Relaxed surfaces of Sc3IrO (Cmcm)

Miller indices refer to the conventional cell with roughly a = 3.3 Å, b = 11.5 Å, c = 8.5 Å. A slab's termination, or an adsorbate's site, needn't be the most stable one. Unless it was free, the lattice is the bulk crystal's, which may come from another functional.

A (010) slab (8 Ir, 8 O and 24 Sc atoms), relaxed in r2SCAN:
40
Lattice="6.5885 0 0 0 8.4763 0 0 0 26.4353" pbc="T T F"
O 0 4.371 7.746
O 3.294 4.371 7.746
Sc 0 6.263 8.197
Sc 3.294 6.263 8.197
Sc 1.647 3.655 8.715
Sc 4.941 3.655 8.715
Sc 1.647 0.516 9.242
Sc 4.941 0.516 9.242
Ir 1.647 6.448 10.219
Ir 4.941 6.448 10.219
Ir 0 2.082 10.497
Ir 3.294 2.082 10.497
Sc 0 4.737 11.543
Sc 3.294 4.737 11.543
Sc 0 7.989 11.78
Sc 3.294 7.989 11.78
Sc 1.647 2.096 12.623
Sc 4.941 2.096 12.623
O 1.647 4.224 13.144
O 4.941 4.224 13.144
O 1.647 8.462 13.292
O 4.941 8.462 13.292
Sc 1.647 6.334 13.812
Sc 4.941 6.334 13.812
Sc 0 3.751 14.655
Sc 3.294 3.751 14.655
Sc 0 0.499 14.892
Sc 3.294 0.499 14.892
Ir 0 6.32 15.938
Ir 3.294 6.32 15.938
Ir 1.647 2.21 16.216
Ir 4.941 2.21 16.216
Sc 1.647 4.754 17.194
Sc 4.941 4.754 17.194
Sc 1.647 7.893 17.721
Sc 4.941 7.893 17.721
Sc 0 2.025 18.238
Sc 3.294 2.025 18.238
O 0 0.133 18.689
O 3.294 0.133 18.689

A (010) slab with H added as an adsorbate (1 H, 8 Ir, 8 O and 24 Sc atoms), relaxed in r2SCAN with the first 22 atoms held:
41
Lattice="6.5885 0 0 0 8.4763 0 0 0 26.4353" pbc="T T F"
O 0 4.371 6.496
O 3.294 4.371 6.496
Sc 0 6.263 6.947
Sc 3.294 6.263 6.947
Sc 1.647 3.655 7.465
Sc 4.941 3.655 7.465
Sc 1.647 0.516 7.992
Sc 4.941 0.516 7.992
Ir 1.647 6.448 8.969
Ir 4.941 6.448 8.969
Ir 0 2.082 9.247
Ir 3.294 2.082 9.247
Sc 0 4.737 10.293
Sc 3.294 4.737 10.293
Sc 0 7.989 10.53
Sc 3.294 7.989 10.53
Sc 1.647 2.096 11.373
Sc 4.941 2.096 11.373
O 1.647 4.224 11.894
O 4.941 4.224 11.894
O 1.647 8.462 12.042
O 4.941 8.462 12.042
Sc 1.657 6.331 12.563
Sc 4.932 6.331 12.563
Sc 0 3.759 13.403
Sc 3.294 3.756 13.453
Sc 0 0.487 13.623
Sc 3.294 0.483 13.625
Ir 0 6.284 14.672
Ir 3.294 6.252 14.719
Ir 1.622 2.189 14.94
Ir 4.966 2.189 14.94
Sc 1.572 4.689 16.056
Sc 5.017 4.689 16.056
Sc 1.631 7.871 16.425
Sc 4.958 7.871 16.425
Sc 3.294 1.97 16.9
Sc 0 2.043 16.991
O 0 0.11 17.411
O 3.294 0.088 17.385
H 0 4.121 17.405

A (010) slab with H added as an adsorbate (1 H, 8 Ir, 8 O and 24 Sc atoms), relaxed in r2SCAN with the first 22 atoms held:
41
Lattice="6.5885 0 0 0 8.4763 0 0 0 26.4353" pbc="T T F"
O 0 4.371 6.496
O 3.294 4.371 6.496
Sc 0 6.263 6.947
Sc 3.294 6.263 6.947
Sc 1.647 3.655 7.465
Sc 4.941 3.655 7.465
Sc 1.647 0.516 7.992
Sc 4.941 0.516 7.992
Ir 1.647 6.448 8.969
Ir 4.941 6.448 8.969
Ir 0 2.082 9.247
Ir 3.294 2.082 9.247
Sc 0 4.737 10.293
Sc 3.294 4.737 10.293
Sc 0 7.989 10.53
Sc 3.294 7.989 10.53
Sc 1.647 2.096 11.373
Sc 4.941 2.096 11.373
O 1.647 4.224 11.894
O 4.941 4.224 11.894
O 1.647 8.462 12.042
O 4.941 8.462 12.042
Sc 1.647 6.332 12.573
Sc 4.941 6.322 12.573
Sc 0.012 3.747 13.421
Sc 3.282 3.747 13.421
Sc 3.306 0.486 13.621
Sc 6.577 0.486 13.621
Ir 0.014 6.325 14.709
Ir 3.28 6.325 14.709
Ir 1.647 2.151 14.889
Ir 4.941 2.24 14.98
Sc 4.941 4.775 15.915
Sc 1.647 4.744 16.024
Sc 1.647 7.958 16.426
Sc 4.941 7.984 16.485
Sc 0.081 2.115 17.021
Sc 3.213 2.115 17.021
O 0.016 0.208 17.431
O 3.278 0.208 17.431
H 1.647 3.383 17.795

A (010) slab with CH3 added as an adsorbate (1 C, 3 H, 8 Ir, 8 O and 24 Sc atoms), relaxed in r2SCAN with the first 22 atoms held:
44
Lattice="6.5885 0 0 0 8.4763 0 0 0 26.4353" pbc="T T F"
O 0 4.371 6.496
O 3.294 4.371 6.496
Sc 0 6.263 6.947
Sc 3.294 6.263 6.947
Sc 1.647 3.655 7.465
Sc 4.941 3.655 7.465
Sc 1.647 0.516 7.992
Sc 4.941 0.516 7.992
Ir 1.647 6.448 8.969
Ir 4.941 6.448 8.969
Ir 0 2.082 9.247
Ir 3.294 2.082 9.247
Sc 0 4.737 10.293
Sc 3.294 4.737 10.293
Sc 0 7.989 10.53
Sc 3.294 7.989 10.53
Sc 1.647 2.096 11.373
Sc 4.941 2.096 11.373
O 1.647 4.224 11.894
O 4.941 4.224 11.894
O 1.647 8.462 12.042
O 4.941 8.462 12.042
Sc 1.662 6.328 12.56
Sc 4.927 6.328 12.56
Sc 0 3.757 13.411
Sc 3.294 3.751 13.463
Sc 0 0.48 13.614
Sc 3.294 0.482 13.624
Ir 3.294 6.234 14.724
Ir 0 6.271 14.668
Ir 1.618 2.187 14.939
Ir 4.97 2.186 14.939
Sc 1.57 4.683 16.071
Sc 5.019 4.684 16.071
Sc 1.633 7.856 16.412
Sc 4.955 7.856 16.412
Sc 3.294 1.953 16.872
Sc 0 2.026 16.986
O 0 0.094 17.403
O 3.295 0.075 17.374
C 0.002 4.31 18.043
H 0.864 4.937 18.341
H 5.726 4.934 18.343
H 0.005 3.543 18.844

A (010) slab with CH3 added as an adsorbate (1 C, 3 H, 8 Ir, 8 O and 24 Sc atoms), relaxed in r2SCAN with the first 22 atoms held:
44
Lattice="6.5885 0 0 0 8.4763 0 0 0 26.4353" pbc="T T F"
O 0 4.371 6.496
O 3.294 4.371 6.496
Sc 0 6.263 6.947
Sc 3.294 6.263 6.947
Sc 1.647 3.655 7.465
Sc 4.941 3.655 7.465
Sc 1.647 0.516 7.992
Sc 4.941 0.516 7.992
Ir 1.647 6.448 8.969
Ir 4.941 6.448 8.969
Ir 0 2.082 9.247
Ir 3.294 2.082 9.247
Sc 0 4.737 10.293
Sc 3.294 4.737 10.293
Sc 0 7.989 10.53
Sc 3.294 7.989 10.53
Sc 1.647 2.096 11.373
Sc 4.941 2.096 11.373
O 1.647 4.224 11.894
O 4.941 4.224 11.894
O 1.647 8.462 12.042
O 4.941 8.462 12.042
Sc 1.647 6.322 12.576
Sc 4.942 6.331 12.579
Sc 3.305 3.741 13.418
Sc 6.578 3.741 13.419
Sc 0.014 0.491 13.62
Sc 3.281 0.491 13.619
Ir 3.309 6.325 14.71
Ir 6.574 6.325 14.71
Ir 4.941 2.163 14.901
Ir 1.648 2.241 14.986
Sc 1.647 4.772 15.9
Sc 4.941 4.742 16.004
Sc 4.941 7.953 16.411
Sc 1.647 7.989 16.483
Sc 3.388 2.112 17.045
Sc 6.495 2.112 17.044
O 3.316 0.202 17.432
O 6.567 0.202 17.432
C 4.942 3.475 18.46
H 4.943 4.574 18.538
H 4.083 3.199 19.101
H 5.799 3.197 19.103

A (010) slab with CH3 added as an adsorbate (1 C, 3 H, 8 Ir, 8 O and 24 Sc atoms), relaxed in r2SCAN with the first 22 atoms held:
44
Lattice="6.5885 0 0 0 8.4763 0 0 0 26.4353" pbc="T T F"
O 0 4.371 6.496
O 3.294 4.371 6.496
Sc 0 6.263 6.947
Sc 3.294 6.263 6.947
Sc 1.647 3.655 7.465
Sc 4.941 3.655 7.465
Sc 1.647 0.516 7.992
Sc 4.941 0.516 7.992
Ir 1.647 6.448 8.969
Ir 4.941 6.448 8.969
Ir 0 2.082 9.247
Ir 3.294 2.082 9.247
Sc 0 4.737 10.293
Sc 3.294 4.737 10.293
Sc 0 7.989 10.53
Sc 3.294 7.989 10.53
Sc 1.647 2.096 11.373
Sc 4.941 2.096 11.373
O 1.647 4.224 11.894
O 4.941 4.224 11.894
O 1.647 8.462 12.042
O 4.941 8.462 12.042
Sc 1.649 6.328 12.567
Sc 4.943 6.331 12.575
Sc 3.298 3.733 13.408
Sc 6.585 3.733 13.408
Sc 0.009 0.503 13.626
Sc 3.287 0.503 13.626
Ir 0.004 6.328 14.69
Ir 3.292 6.328 14.689
Ir 1.647 2.226 15.003
Ir 4.942 2.201 14.956
Sc 1.648 4.748 15.904
Sc 4.942 4.764 15.93
Sc 4.942 7.925 16.42
Sc 1.648 7.974 16.469
Sc 3.401 2.075 17.134
Sc 6.483 2.075 17.135
O 3.314 0.153 17.436
O 6.571 0.153 17.437
C 4.943 2.988 18.742
H 4.077 3.613 19.015
H 5.799 3.635 18.997
H 4.96 2.174 19.484

A (010) slab with N added as an adsorbate (8 Ir, 1 N, 8 O and 24 Sc atoms), relaxed in RPBE with the first 28 atoms held:
41
Lattice="6.7517 0 0 0 8.5691 0 0 0 26.5203" pbc="T T F"
O 0 4.429 6.504
O 3.376 4.429 6.504
Sc 0 6.339 6.979
Sc 3.376 6.339 6.979
Sc 1.688 3.722 7.475
Sc 5.064 3.722 7.475
Sc 1.688 0.531 8.01
Sc 5.064 0.531 8.01
Ir 1.688 6.506 8.996
Ir 5.064 6.506 8.996
Ir 0 2.096 9.255
Ir 3.376 2.096 9.255
Sc 0 4.785 10.31
Sc 3.376 4.785 10.31
Sc 0 8.068 10.546
Sc 3.376 8.068 10.546
Sc 1.688 2.111 11.397
Sc 5.064 2.111 11.397
O 1.688 4.259 11.943
O 5.064 4.259 11.943
O 1.688 8.544 12.077
O 5.064 8.544 12.077
Sc 1.688 6.396 12.623
Sc 5.064 6.396 12.623
Sc 0 3.783 13.474
Sc 3.376 3.783 13.474
Sc 0 0.5 13.71
Sc 3.376 0.5 13.71
Ir 3.381 6.387 14.74
Ir 6.747 6.387 14.74
Ir 5.064 2.082 14.91
Ir 1.688 2.326 15.064
Sc 1.688 4.835 15.994
Sc 5.064 4.783 16.118
Sc 5.064 8.031 16.54
Sc 1.688 8.065 16.567
Sc 3.463 2.106 17.17
Sc 6.664 2.106 17.17
O 3.383 0.118 17.526
O 6.745 0.118 17.526
N 5.064 3.307 17.513

A (010) slab with N added as an adsorbate (8 Ir, 1 N, 8 O and 24 Sc atoms), relaxed in RPBE with the first 28 atoms held:
41
Lattice="6.7517 0 0 0 8.5691 0 0 0 26.5203" pbc="T T F"
O 0 4.429 6.504
O 3.376 4.429 6.504
Sc 0 6.339 6.979
Sc 3.376 6.339 6.979
Sc 1.688 3.722 7.475
Sc 5.064 3.722 7.475
Sc 1.688 0.531 8.01
Sc 5.064 0.531 8.01
Ir 1.688 6.506 8.996
Ir 5.064 6.506 8.996
Ir 0 2.096 9.255
Ir 3.376 2.096 9.255
Sc 0 4.785 10.31
Sc 3.376 4.785 10.31
Sc 0 8.068 10.546
Sc 3.376 8.068 10.546
Sc 1.688 2.111 11.397
Sc 5.064 2.111 11.397
O 1.688 4.259 11.943
O 5.064 4.259 11.943
O 1.688 8.544 12.077
O 5.064 8.544 12.077
Sc 1.688 6.396 12.623
Sc 5.064 6.396 12.623
Sc 0 3.783 13.474
Sc 3.376 3.783 13.474
Sc 0 0.5 13.71
Sc 3.376 0.5 13.71
Ir 0 6.382 14.592
Ir 3.376 6.318 14.799
Ir 1.659 2.223 15.013
Ir 5.092 2.222 15.013
Sc 1.621 4.767 16.114
Sc 5.132 4.767 16.114
N 0 6.011 16.75
Sc 1.607 7.743 16.738
Sc 5.143 7.744 16.736
Sc 3.376 1.849 16.958
Sc 0 1.952 17.036
O 3.376 8.522 17.536
O 6.751 0.122 17.654

A (010) slab with O added as an adsorbate (8 Ir, 9 O and 24 Sc atoms), relaxed in r2SCAN with the first 22 atoms held:
41
Lattice="6.5885 0 0 0 8.4763 0 0 0 26.4353" pbc="T T F"
O 0 4.371 6.496
O 3.294 4.371 6.496
Sc 0 6.263 6.947
Sc 3.294 6.263 6.947
Sc 1.647 3.655 7.465
Sc 4.941 3.655 7.465
Sc 1.647 0.516 7.992
Sc 4.941 0.516 7.992
Ir 1.647 6.448 8.969
Ir 4.941 6.448 8.969
Ir 0 2.082 9.247
Ir 3.294 2.082 9.247
Sc 0 4.737 10.293
Sc 3.294 4.737 10.293
Sc 0 7.989 10.53
Sc 3.294 7.989 10.53
Sc 1.647 2.096 11.373
Sc 4.941 2.096 11.373
O 1.647 4.224 11.894
O 4.941 4.224 11.894
O 1.647 8.462 12.042
O 4.941 8.462 12.042
Sc 1.637 6.322 12.555
Sc 4.952 6.322 12.555
Sc 3.294 3.751 13.432
Sc 0 3.768 13.507
Sc 0 0.461 13.612
Sc 3.294 0.477 13.605
Ir 3.294 6.292 14.648
Ir 0 6.263 14.702
Ir 1.652 2.153 14.916
Ir 4.937 2.153 14.916
Sc 1.775 4.678 16.164
Sc 4.814 4.678 16.164
Sc 1.671 7.89 16.402
Sc 4.918 7.89 16.402
Sc 0 1.962 16.881
Sc 3.294 2.077 16.986
O 3.294 4.075 17.333
O 0 0.08 17.371
O 3.294 0.093 17.396

A (010) slab with O added as an adsorbate (8 Ir, 9 O and 24 Sc atoms), relaxed in r2SCAN with the first 22 atoms held:
41
Lattice="6.5885 0 0 0 8.4763 0 0 0 26.4353" pbc="T T F"
O 0 4.371 6.496
O 3.294 4.371 6.496
Sc 0 6.263 6.947
Sc 3.294 6.263 6.947
Sc 1.647 3.655 7.465
Sc 4.941 3.655 7.465
Sc 1.647 0.516 7.992
Sc 4.941 0.516 7.992
Ir 1.647 6.448 8.969
Ir 4.941 6.448 8.969
Ir 0 2.082 9.247
Ir 3.294 2.082 9.247
Sc 0 4.737 10.293
Sc 3.294 4.737 10.293
Sc 0 7.989 10.53
Sc 3.294 7.989 10.53
Sc 1.647 2.096 11.373
Sc 4.941 2.096 11.373
O 1.647 4.224 11.894
O 4.941 4.224 11.894
O 1.647 8.462 12.042
O 4.941 8.462 12.042
Sc 1.647 6.307 12.582
Sc 4.941 6.311 12.565
Sc 3.304 3.725 13.456
Sc 6.579 3.725 13.456
Sc 0.015 0.463 13.6
Sc 3.279 0.463 13.6
Ir 3.325 6.354 14.702
Ir 6.558 6.354 14.702
Ir 4.941 2.039 14.813
Ir 1.647 2.298 15.019
Sc 1.647 4.843 15.909
Sc 4.941 4.757 16.084
Sc 4.941 8 16.44
Sc 1.647 8.049 16.493
Sc 3.416 2.162 17.058
Sc 6.466 2.162 17.058
O 3.308 0.231 17.449
O 6.574 0.231 17.449
O 4.941 3.404 17.616

A (010) slab with O2H added as an adsorbate (1 H, 8 Ir, 10 O and 24 Sc atoms), relaxed in r2SCAN with the first 22 atoms held:
43
Lattice="6.5885 0 0 0 8.4763 0 0 0 26.4353" pbc="T T F"
O 0 4.371 6.496
O 3.294 4.371 6.496
Sc 0 6.263 6.947
Sc 3.294 6.263 6.947
Sc 1.647 3.655 7.465
Sc 4.941 3.655 7.465
Sc 1.647 0.516 7.992
Sc 4.941 0.516 7.992
Ir 1.647 6.448 8.969
Ir 4.941 6.448 8.969
Ir 0 2.082 9.247
Ir 3.294 2.082 9.247
Sc 0 4.737 10.293
Sc 3.294 4.737 10.293
Sc 0 7.989 10.53
Sc 3.294 7.989 10.53
Sc 1.647 2.096 11.373
Sc 4.941 2.096 11.373
O 1.647 4.224 11.894
O 4.941 4.224 11.894
O 1.647 8.462 12.042
O 4.941 8.462 12.042
Sc 4.941 6.313 12.469
Sc 1.647 6.314 12.652
Sc 3.328 3.744 13.481
Sc 6.555 3.744 13.481
Sc 0.001 0.445 13.604
Sc 3.293 0.445 13.604
Ir 3.479 6.299 14.667
Ir 6.404 6.299 14.667
Ir 4.941 2.029 14.784
Ir 1.647 2.266 14.963
Sc 1.647 4.904 15.801
Sc 1.647 8.048 16.363
Sc 4.941 4.845 16.477
Sc 4.941 7.874 16.732
Sc 3.396 2.128 17.002
Sc 6.486 2.128 17.002
O 0.057 0.219 17.439
O 3.237 0.219 17.439
O 4.941 3.24 17.706
O 4.941 6.216 17.967
H 4.941 6.079 18.915
